Relaxed structures: amorphous Al0.8Hf0.2O0.97N0.42 on 4H-SiC

The learned potential PET-MAD made the insulator by melting and quenching. DFT then relaxed each cell, the stacks only partly.

A periodic stack with two interfaces, and hydrogen caps where the channel is cut (Al40C120H24Hf10N24O56Si120), relaxed in r2SCAN:
394
Lattice="9.2284 5.328 0 -9.2284 5.328 0 0 0 45.2055" pbc="T T T"
Si 1.491 2.607 0.027
Si 6.097 5.272 0.025
Si -3.091 5.332 0.08
Si -0.013 5.273 0.071
Si -4.647 7.954 0.096
Si -1.541 7.973 0.157
C 1.53 9.726 0.537
C -0.063 1.746 0.553
C -4.615 4.392 0.561
C -1.565 4.406 0.615
C 1.502 4.38 0.631
C 4.566 4.412 0.637
C 3.052 7.037 0.607
C -6.191 7.069 0.645
C 0 7.063 0.633
C 6.125 7.056 0.59
C -1.555 9.753 0.636
C -3.09 7.094 0.704
Si -0.016 1.768 2.479
Si -4.618 4.427 2.481
Si -1.544 4.427 2.515
Si 1.535 4.43 2.523
Si 4.601 4.444 2.519
Si 7.694 4.445 2.526
Si -6.164 7.096 2.519
Si 0.009 7.097 2.524
Si 3.076 7.092 2.484
Si 6.148 7.097 2.485
Si 1.541 9.759 2.461
Si -3.08 7.102 2.562
C -1.538 0.888 3.142
C 1.538 0.888 3.142
C -6.152 3.552 3.142
C -3.076 3.552 3.142
C 0 3.552 3.142
C 3.076 3.552 3.142
C 6.152 3.552 3.142
C -4.614 6.216 3.142
C -1.538 6.216 3.142
C 1.538 6.216 3.142
C 4.614 6.216 3.142
C 0 8.88 3.142
Si -1.538 0.888 5.036
Si 1.538 0.888 5.036
Si -6.152 3.552 5.036
Si -3.076 3.552 5.036
Si 0 3.552 5.036
Si 3.076 3.552 5.036
Si 6.152 3.552 5.036
Si -4.614 6.216 5.036
Si -1.538 6.216 5.036
Si 1.538 6.216 5.036
Si 4.614 6.216 5.036
Si 0 8.88 5.036
C -3.076 1.776 5.666
C 0 1.776 5.666
C 3.076 1.776 5.666
C -7.69 4.44 5.666
C -4.614 4.44 5.666
C -1.538 4.44 5.666
C 1.538 4.44 5.666
C 4.614 4.44 5.666
C 7.69 4.44 5.666
C -3.076 7.104 5.666
C 0 7.104 5.666
C 3.076 7.104 5.666
Si -3.076 1.776 7.554
Si 0 1.776 7.554
Si 3.076 1.776 7.554
Si -7.69 4.44 7.554
Si -4.614 4.44 7.554
Si -1.538 4.44 7.554
Si 1.538 4.44 7.554
Si 4.614 4.44 7.554
Si 7.69 4.44 7.554
Si -3.076 7.104 7.554
Si 0 7.104 7.554
Si 3.076 7.104 7.554
C 0 0 8.178
C -4.614 2.664 8.178
C -1.538 2.664 8.178
C 1.538 2.664 8.178
C 4.614 2.664 8.178
C -6.152 5.328 8.178
C -3.076 5.328 8.178
C 0 5.328 8.178
C 3.076 5.328 8.178
C 6.152 5.328 8.178
C -1.538 7.992 8.178
C 1.538 7.992 8.178
Si 0 0 10.071
Si -4.614 2.664 10.071
Si -1.538 2.664 10.071
Si 1.538 2.664 10.071
Si 4.614 2.664 10.071
Si -6.152 5.328 10.071
Si -3.076 5.328 10.071
Si 0 5.328 10.071
Si 3.076 5.328 10.071
Si 6.152 5.328 10.071
Si -1.538 7.992 10.071
Si 1.538 7.992 10.071
C -3.076 1.776 10.702
C 0 1.776 10.702
C 3.076 1.776 10.702
C -7.69 4.44 10.702
C -4.614 4.44 10.702
C -1.538 4.44 10.702
C 1.538 4.44 10.702
C 4.614 4.44 10.702
C 7.69 4.44 10.702
C -3.076 7.104 10.702
C 0 7.104 10.702
C 3.076 7.104 10.702
H -3.076 1.776 11.772
H 0 1.776 11.772
H 3.076 1.776 11.772
H -7.69 4.44 11.772
H -4.614 4.44 11.772
H -1.538 4.44 11.772
H 1.538 4.44 11.772
H 4.614 4.44 11.772
H 7.69 4.44 11.772
H -3.076 7.104 11.772
H 0 7.104 11.772
H 3.076 7.104 11.772
H -3.076 1.776 15.632
H 0 1.776 15.632
H 3.076 1.776 15.632
H -7.69 4.44 15.632
H -4.614 4.44 15.632
H -1.538 4.44 15.632
H 1.538 4.44 15.632
H 4.614 4.44 15.632
H 7.69 4.44 15.632
H -3.076 7.104 15.632
H 0 7.104 15.632
H 3.076 7.104 15.632
C -3.076 1.776 16.702
C 0 1.776 16.702
C 3.076 1.776 16.702
C -7.69 4.44 16.702
C -4.614 4.44 16.702
C -1.538 4.44 16.702
C 1.538 4.44 16.702
C 4.614 4.44 16.702
C 7.69 4.44 16.702
C -3.076 7.104 16.702
C 0 7.104 16.702
C 3.076 7.104 16.702
Si 0 0 17.333
Si -4.614 2.664 17.333
Si -1.538 2.664 17.333
Si 1.538 2.664 17.333
Si 4.614 2.664 17.333
Si -6.152 5.328 17.333
Si -3.076 5.328 17.333
Si 0 5.328 17.333
Si 3.076 5.328 17.333
Si 6.152 5.328 17.333
Si -1.538 7.992 17.333
Si 1.538 7.992 17.333
C 0 0 19.227
C -4.614 2.664 19.227
C -1.538 2.664 19.227
C 1.538 2.664 19.227
C 4.614 2.664 19.227
C -6.152 5.328 19.227
C -3.076 5.328 19.227
C 0 5.328 19.227
C 3.076 5.328 19.227
C 6.152 5.328 19.227
C -1.538 7.992 19.227
C 1.538 7.992 19.227
Si -3.076 1.776 19.85
Si 0 1.776 19.85
Si 3.076 1.776 19.85
Si -7.69 4.44 19.85
Si -4.614 4.44 19.85
Si -1.538 4.44 19.85
Si 1.538 4.44 19.85
Si 4.614 4.44 19.85
Si 7.69 4.44 19.85
Si -3.076 7.104 19.85
Si 0 7.104 19.85
Si 3.076 7.104 19.85
C -3.076 1.776 21.738
C 0 1.776 21.738
C 3.076 1.776 21.738
C -7.69 4.44 21.738
C -4.614 4.44 21.738
C -1.538 4.44 21.738
C 1.538 4.44 21.738
C 4.614 4.44 21.738
C 7.69 4.44 21.738
C -3.076 7.104 21.738
C 0 7.104 21.738
C 3.076 7.104 21.738
Si -1.538 0.888 22.369
Si 1.538 0.888 22.369
Si -6.152 3.552 22.369
Si -3.076 3.552 22.369
Si 0 3.552 22.369
Si 3.076 3.552 22.369
Si 6.152 3.552 22.369
Si -4.614 6.216 22.369
Si -1.538 6.216 22.369
Si 1.538 6.216 22.369
Si 4.614 6.216 22.369
Si 0 8.88 22.369
C -1.538 0.888 24.262
C 1.538 0.888 24.262
C -6.152 3.552 24.262
C -3.076 3.552 24.262
C 0 3.552 24.262
C 3.076 3.552 24.262
C 6.152 3.552 24.262
C -4.614 6.216 24.262
C -1.538 6.216 24.262
C 1.538 6.216 24.262
C 4.614 6.216 24.262
C 0 8.88 24.262
Si -3.073 1.774 24.887
Si 0.008 1.779 24.916
Si 3.081 1.78 24.901
Si -4.609 4.444 24.861
Si -1.527 4.441 24.897
Si 1.543 4.447 24.914
Si 4.614 4.444 24.916
Si 7.691 4.448 24.893
Si -7.692 4.453 24.891
Si -3.074 7.104 24.898
Si 0.01 7.109 24.885
Si 3.079 7.112 24.871
C -4.584 4.46 26.725
C -3.055 1.796 26.777
C 0.034 1.809 26.839
C 3.106 1.798 26.776
C -7.677 4.495 26.787
C -1.494 4.458 26.813
C 1.563 4.485 26.827
C 4.623 4.474 26.825
C 7.707 4.478 26.78
C -3.041 7.114 26.807
C 0.043 7.143 26.778
C 3.098 7.157 26.753
Si -4.587 2.699 27.319
Si 0.014 0.035 27.443
Si -1.513 2.675 27.412
Si -3.052 5.317 27.36
Si -6.109 5.359 27.386
Si 0.037 5.379 27.443
Si 3.098 5.407 27.422
Si -1.494 8.037 27.353
Si 1.579 8.063 27.37
Si 1.601 2.699 27.475
Si 4.633 2.684 27.457
Si 6.169 5.352 27.465
O -4.582 2.773 29.035
O -3.078 5.141 29.042
O -5.93 5.216 29
O -1.385 8.073 29.012
O 1.689 8.193 29.038
O -1.671 2.616 29.076
O 1.734 2.758 29.07
O 9.139 5.343 29.113
O 0.028 5.587 29.107
O 3.09 5.687 29.063
N 6.204 5.393 29.192
N -4.565 7.962 29.16
Al -3.125 3.525 29.958
Al -6.105 3.594 30.049
Al 7.674 6.199 30.125
Al -4.384 6.268 30.135
Al -1.071 6.661 30.104
Al 2.991 3.17 30.243
Al 1.726 6.202 30.32
Al 0.278 9.192 30.379
Hf 6.127 3.587 30.456
Hf 4.743 6.293 30.565
O -4.708 4.559 30.988
N -2.667 6.825 31.035
O -7.406 4.442 31.122
O 2.096 4.575 31.091
N 0.333 7.289 31.101
N -2.822 2.224 31.305
N 7.994 4.625 31.294
N -5.725 7.102 31.361
N 3.123 7.345 31.35
N 4.683 4.516 31.485
Al -6.167 5.428 31.824
Al 3.029 4.909 32.616
Al -2.376 6.602 32.803
Al 0.519 7.123 32.902
Al -2.828 3.026 32.999
Al -1.109 9.604 33.085
Al -5.489 7.458 33.171
Al 3.42 7.618 33.203
O -2.494 4.827 33.32
O 1.372 5.7 33.391
N -6.012 5.646 33.644
O -4.482 3.351 33.674
O 2.817 3.506 33.691
N -1.032 7.719 33.662
N 3.997 6.013 33.806
N -3.799 7.206 33.898
O 0.053 3.066 33.979
O -9.126 5.382 33.959
O 6.778 4.538 34.183
O 1.739 8.395 34.219
O -2.324 1.886 34.364
Al -7.455 4.952 34.452
Al -0.561 1.616 34.636
Hf -4.118 5.216 34.596
Hf 1.261 4.238 34.941
Hf 5.469 5.812 35.011
Hf -2.535 8.077 35.284
Al 1.028 7.832 35.879
O -7.145 5.371 36.137
O 1.59 6.147 36.051
O -2.68 6.217 36.068
O -0.05 1.594 36.331
O 2.215 3.165 36.297
O 5.513 4.069 36.395
O -4.572 4.34 36.387
O -0.525 4.396 36.585
O 4.577 6.89 36.552
O -0.553 8.247 36.639
Al 1.748 1.655 37.012
Al 2.934 6.632 37.08
O 2.257 8.295 37.135
Al -3.886 2.98 37.278
Al -0.636 2.865 37.446
Al -6.068 4.537 37.454
O -2.32 2.313 37.724
Hf -1.387 5.922 37.655
Al 5.257 3.819 38.187
Al -0.906 8.97 38.362
N -6.552 5.998 38.518
N 0.691 2.556 38.723
O -4.831 3.484 38.706
N -2.454 8.036 38.688
O 3.648 3.301 38.836
O 8.166 5.405 38.803
O 2.886 6.142 38.757
O 5.377 5.468 38.861
N 0.318 6.082 39.014
N -2.181 4.834 39.111
Al 6.783 6.458 39.148
O 0.659 8.964 39.278
Hf 1.754 4.232 39.417
Hf -8.324 5.82 39.474
Al 1.525 7.395 39.536
Al -3.53 3.901 39.941
Al 4.291 6.615 40.003
Al -5.886 7.253 40.07
Al -0.814 5.33 40.267
N -3.181 2.151 40.491
Al -2.727 7.639 40.5
O 2.696 7.466 40.843
O 2.644 3.456 41.129
O 0.428 4.421 41.106
O -7.436 6.327 41.095
N -4.398 7.143 41.106
O -1.503 6.553 41.314
O 4.237 5.645 41.396
O -2.523 9.149 41.441
O -3.853 4.403 41.586
Hf 4.589 3.92 42.211
Al -3.297 2.766 42.36
Al -4.517 5.839 42.511
Al 1.433 4.137 42.596
Al 3.057 6.89 42.622
Al -7.715 6.091 42.835
Al -1.585 9.645 42.879
Al -1.398 6.299 43.026
O -1.871 2.782 43.447
N 2.868 5.059 43.399
N -6.096 5.481 43.413
N 4.525 7.676 43.408
N -0.078 10.586 43.353
O 1.384 2.557 43.516
O 1.64 7.659 43.493
O 6.13 4.977 43.588
O -0.064 5.253 43.578
O -2.964 5.631 43.612
O -4.591 7.881 43.678
O -1.462 7.962 43.665
Si -1.632 2.643 45.073
Si -6.138 5.296 45.106
Si 3.015 5.252 45.134
Si 1.556 7.917 45.094
Si 4.572 7.892 45.081
Si -0.026 10.611 45.108

A periodic stack with two interfaces, and hydrogen caps where the channel is cut (Al40C120H24Hf10N24O56Si120), relaxed in r2SCAN:
394
Lattice="9.2284 5.328 0 -9.2284 5.328 0 0 0 45.2821" pbc="T T T"
Si -1.517 2.591 0.002
Si -6.14 5.325 0.029
Si 0.023 5.322 0.032
Si -3.058 5.372 0.02
Si -1.496 7.984 0.049
Si 1.571 7.994 0.013
Si 0.005 10.617 0.023
Si -4.626 7.984 0.065
C 0.019 1.742 0.598
C 3.054 1.776 0.604
C -7.678 4.432 0.642
C -4.587 4.447 0.629
C -1.526 4.41 0.591
C 1.56 4.431 0.586
C 4.62 4.419 0.649
C -3.056 7.124 0.648
C 3.114 7.098 0.56
C 6.157 7.056 0.571
C -1.533 9.755 0.621
C 0.034 7.089 0.652
Si 0.006 1.769 2.503
Si 3.065 1.779 2.501
Si -7.689 4.44 2.524
Si -4.608 4.438 2.512
Si -1.538 4.431 2.507
Si 1.546 4.435 2.491
Si 4.614 4.439 2.518
Si 7.687 4.44 2.514
Si -3.073 7.108 2.53
Si 0.01 7.1 2.529
Si 3.085 7.102 2.486
Si 6.15 7.09 2.487
C -1.538 0.888 3.142
C 1.538 0.888 3.142
C -6.152 3.552 3.142
C -3.076 3.552 3.142
C 0 3.552 3.142
C 3.076 3.552 3.142
C 6.152 3.552 3.142
C -4.614 6.216 3.142
C -1.538 6.216 3.142
C 1.538 6.216 3.142
C 4.614 6.216 3.142
C 0 8.88 3.142
Si -1.538 0.888 5.036
Si 1.538 0.888 5.036
Si -6.152 3.552 5.036
Si -3.076 3.552 5.036
Si 0 3.552 5.036
Si 3.076 3.552 5.036
Si 6.152 3.552 5.036
Si -4.614 6.216 5.036
Si -1.538 6.216 5.036
Si 1.538 6.216 5.036
Si 4.614 6.216 5.036
Si 0 8.88 5.036
C -3.076 1.776 5.666
C 0 1.776 5.666
C 3.076 1.776 5.666
C -7.69 4.44 5.666
C -4.614 4.44 5.666
C -1.538 4.44 5.666
C 1.538 4.44 5.666
C 4.614 4.44 5.666
C 7.69 4.44 5.666
C -3.076 7.104 5.666
C 0 7.104 5.666
C 3.076 7.104 5.666
Si -3.076 1.776 7.554
Si 0 1.776 7.554
Si 3.076 1.776 7.554
Si -7.69 4.44 7.554
Si -4.614 4.44 7.554
Si -1.538 4.44 7.554
Si 1.538 4.44 7.554
Si 4.614 4.44 7.554
Si 7.69 4.44 7.554
Si -3.076 7.104 7.554
Si 0 7.104 7.554
Si 3.076 7.104 7.554
C 0 0 8.178
C -4.614 2.664 8.178
C -1.538 2.664 8.178
C 1.538 2.664 8.178
C 4.614 2.664 8.178
C -6.152 5.328 8.178
C -3.076 5.328 8.178
C 0 5.328 8.178
C 3.076 5.328 8.178
C 6.152 5.328 8.178
C -1.538 7.992 8.178
C 1.538 7.992 8.178
Si 0 0 10.071
Si -4.614 2.664 10.071
Si -1.538 2.664 10.071
Si 1.538 2.664 10.071
Si 4.614 2.664 10.071
Si -6.152 5.328 10.071
Si -3.076 5.328 10.071
Si 0 5.328 10.071
Si 3.076 5.328 10.071
Si 6.152 5.328 10.071
Si -1.538 7.992 10.071
Si 1.538 7.992 10.071
C -3.076 1.776 10.702
C 0 1.776 10.702
C 3.076 1.776 10.702
C -7.69 4.44 10.702
C -4.614 4.44 10.702
C -1.538 4.44 10.702
C 1.538 4.44 10.702
C 4.614 4.44 10.702
C 7.69 4.44 10.702
C -3.076 7.104 10.702
C 0 7.104 10.702
C 3.076 7.104 10.702
H -3.076 1.776 11.772
H 0 1.776 11.772
H 3.076 1.776 11.772
H -7.69 4.44 11.772
H -4.614 4.44 11.772
H -1.538 4.44 11.772
H 1.538 4.44 11.772
H 4.614 4.44 11.772
H 7.69 4.44 11.772
H -3.076 7.104 11.772
H 0 7.104 11.772
H 3.076 7.104 11.772
H -3.076 1.776 15.632
H 0 1.776 15.632
H 3.076 1.776 15.632
H -7.69 4.44 15.632
H -4.614 4.44 15.632
H -1.538 4.44 15.632
H 1.538 4.44 15.632
H 4.614 4.44 15.632
H 7.69 4.44 15.632
H -3.076 7.104 15.632
H 0 7.104 15.632
H 3.076 7.104 15.632
C -3.076 1.776 16.702
C 0 1.776 16.702
C 3.076 1.776 16.702
C -7.69 4.44 16.702
C -4.614 4.44 16.702
C -1.538 4.44 16.702
C 1.538 4.44 16.702
C 4.614 4.44 16.702
C 7.69 4.44 16.702
C -3.076 7.104 16.702
C 0 7.104 16.702
C 3.076 7.104 16.702
Si 0 0 17.333
Si -4.614 2.664 17.333
Si -1.538 2.664 17.333
Si 1.538 2.664 17.333
Si 4.614 2.664 17.333
Si -6.152 5.328 17.333
Si -3.076 5.328 17.333
Si 0 5.328 17.333
Si 3.076 5.328 17.333
Si 6.152 5.328 17.333
Si -1.538 7.992 17.333
Si 1.538 7.992 17.333
C 0 0 19.227
C -4.614 2.664 19.227
C -1.538 2.664 19.227
C 1.538 2.664 19.227
C 4.614 2.664 19.227
C -6.152 5.328 19.227
C -3.076 5.328 19.227
C 0 5.328 19.227
C 3.076 5.328 19.227
C 6.152 5.328 19.227
C -1.538 7.992 19.227
C 1.538 7.992 19.227
Si -3.076 1.776 19.85
Si 0 1.776 19.85
Si 3.076 1.776 19.85
Si -7.69 4.44 19.85
Si -4.614 4.44 19.85
Si -1.538 4.44 19.85
Si 1.538 4.44 19.85
Si 4.614 4.44 19.85
Si 7.69 4.44 19.85
Si -3.076 7.104 19.85
Si 0 7.104 19.85
Si 3.076 7.104 19.85
C -3.076 1.776 21.738
C 0 1.776 21.738
C 3.076 1.776 21.738
C -7.69 4.44 21.738
C -4.614 4.44 21.738
C -1.538 4.44 21.738
C 1.538 4.44 21.738
C 4.614 4.44 21.738
C 7.69 4.44 21.738
C -3.076 7.104 21.738
C 0 7.104 21.738
C 3.076 7.104 21.738
Si -1.538 0.888 22.369
Si 1.538 0.888 22.369
Si -6.152 3.552 22.369
Si -3.076 3.552 22.369
Si 0 3.552 22.369
Si 3.076 3.552 22.369
Si 6.152 3.552 22.369
Si -4.614 6.216 22.369
Si -1.538 6.216 22.369
Si 1.538 6.216 22.369
Si 4.614 6.216 22.369
Si 0 8.88 22.369
C -1.538 0.888 24.262
C 1.538 0.888 24.262
C -6.152 3.552 24.262
C -3.076 3.552 24.262
C 0 3.552 24.262
C 3.076 3.552 24.262
C 6.152 3.552 24.262
C -4.614 6.216 24.262
C -1.538 6.216 24.262
C 1.538 6.216 24.262
C 4.614 6.216 24.262
C 0 8.88 24.262
Si -3.086 1.781 24.876
Si -0.006 1.776 24.911
Si 3.081 1.783 24.922
Si -7.699 4.446 24.9
Si -4.618 4.442 24.885
Si -1.539 4.447 24.903
Si 1.54 4.437 24.888
Si 4.613 4.435 24.893
Si 7.683 4.449 24.895
Si -3.075 7.095 24.904
Si 0.003 7.101 24.893
Si 3.072 7.097 24.89
C -3.119 1.805 26.749
C -0.035 1.791 26.839
C 3.081 1.797 26.829
C -4.646 4.443 26.76
C 1.531 4.436 26.757
C 4.611 4.443 26.773
C -7.722 4.458 26.803
C -1.546 4.464 26.809
C 7.658 4.471 26.792
C -3.066 7.082 26.802
C 0.005 7.112 26.787
C 3.054 7.083 26.802
Si -0.039 0.022 27.445
Si -1.605 2.696 27.381
Si 1.529 2.676 27.442
Si -6.173 5.342 27.415
Si -3.109 5.301 27.436
Si 0.017 5.335 27.442
Si 3.066 5.282 27.387
Si 6.104 5.375 27.398
Si -1.537 8.002 27.354
Si 1.54 7.999 27.391
Si 4.562 8.005 27.372
Si -4.567 8.013 27.496
O -1.882 2.718 29.019
O -6.137 5.308 29.05
O 5.979 5.524 29.039
O -1.386 8.137 28.993
O 1.465 2.782 29.068
O -3.279 5.088 29.089
O 3.073 5.139 29.07
O 0.2 5.307 29.05
O 9.111 5.309 29.147
O 4.462 8.026 29.059
O 1.564 8.114 29.061
N -4.319 8.014 29.174
Al 1.422 4.359 29.879
Al 0.1 8.903 29.876
Al -3.459 3.531 30.015
Al 4.544 5.529 30.114
Hf -4.86 6.367 30.247
Al -2.752 8.455 30.278
Al 2.996 8.485 30.453
Hf -1.045 1.601 30.559
O 3.575 6.755 31.144
O -0.258 3.149 31.218
O -3.002 6.893 31.159
O -1.153 8.933 31.196
O -2.816 2.425 31.34
O 5.497 4.458 31.252
O 1.39 9.083 31.258
N -4.838 4.227 31.36
N 1.762 4.575 31.648
N -5.9 6.968 31.964
O -0.488 0.587 32.315
Al 2.777 5.843 32.448
Al 0.046 9.479 32.387
Al 2.669 3.221 32.631
Al 0.128 4.152 32.627
Al -2.424 6.578 32.754
Al -3.319 3.26 32.896
Al 5.545 4.334 33.034
Hf -5.502 5.359 33.08
N -0.831 5.686 33.199
O 3.799 4.559 33.27
O -3.392 5.128 33.447
O -1.575 3.032 33.733
O 1.917 6.786 33.669
O 1.259 3.222 33.793
N -3.076 8.015 33.819
Al -1.135 1.261 33.87
N -0.176 8.71 34.031
O -6.934 4.487 34.12
N 6.591 5.457 34.191
Al 0.178 6.849 34.201
N -4.321 2.578 34.253
Al -1.88 9.13 34.837
O -5.907 7.046 34.875
O 0.319 0.937 34.952
Hf 3.039 7.896 34.967
Hf -1.86 4.906 35.113
Al 1.597 2.228 35.236
Al -4.228 7.542 35.24
Al 0.758 9.851 35.276
Al 5.353 6.349 35.354
N -0.326 6.15 35.887
O -3.334 6.124 35.974
N 3.672 6.413 36.142
O 5.181 3.658 36.203
N -1.005 9.486 36.412
N 1.849 8.879 36.594
O 1.134 2.833 36.813
N -1.756 3.784 36.884
O 6.304 6.555 36.977
Hf 0.038 7.989 37.346
Al -3.251 2.908 37.599
O -4.488 4.267 37.572
Al -0.446 5.286 37.64
Al -0.333 2.585 37.737
Al 7.441 5.23 37.681
Al 2.882 6.168 37.705
Al -3.381 5.854 37.751
Al 4.852 3.709 37.895
Al -6.21 3.925 37.989
O -1.634 6.707 38.108
O -4.464 7.259 38.278
O -0.494 0.912 38.392
N 1.137 6.184 38.401
O 3.477 4.66 38.482
O 6.383 4.162 38.732
O 3.429 7.573 38.792
N -0.394 3.919 39.065
O -6.84 5.16 39.142
N -0.111 8.793 39.235
O -3.198 2.707 39.475
Hf 1.613 4.233 39.545
O -3.096 5.517 39.548
Al -8.677 5.209 39.803
Al -2.038 4.096 39.945
Hf -2.135 7.755 39.869
Hf -5.391 6.581 39.98
Al 4.57 7.17 40.134
O 2.44 2.531 40.181
Hf 1.153 7.303 40.387
O 0.014 0.972 41.093
N 1.484 5.359 41.149
O 4.865 5.777 41.259
N -3.917 7.782 41.264
O 3.283 7.757 41.349
N -0.736 7.269 41.361
O -5.191 5.229 41.495
O 1.283 9.282 41.48
O -1.835 4.314 41.658
Al -6.274 3.997 42.379
Al 5.003 4.022 42.45
Al -1.355 6.035 42.629
Al 4.004 6.607 42.609
Al 0.054 1.557 42.703
Al -4.439 6.399 42.699
Al 0.046 8.776 42.74
Al 1.544 4.54 42.799
Al -2.847 3.635 42.95
N 1.273 2.775 43.427
N -4.488 2.796 43.45
N 3.186 5.203 43.478
O -1.545 2.493 43.592
O 6.019 5.002 43.581
O 0.041 5.376 43.628
N -2.991 5.459 43.557
O 1.554 8.172 43.642
O -0.036 10.562 43.617
O -6.064 5.327 43.673
O -4.637 7.929 43.687
O -1.292 7.93 43.694
Si 1.512 2.666 45.133
Si -4.572 2.688 45.209
Si 6.14 5.243 45.2
Si 3.122 5.293 45.22
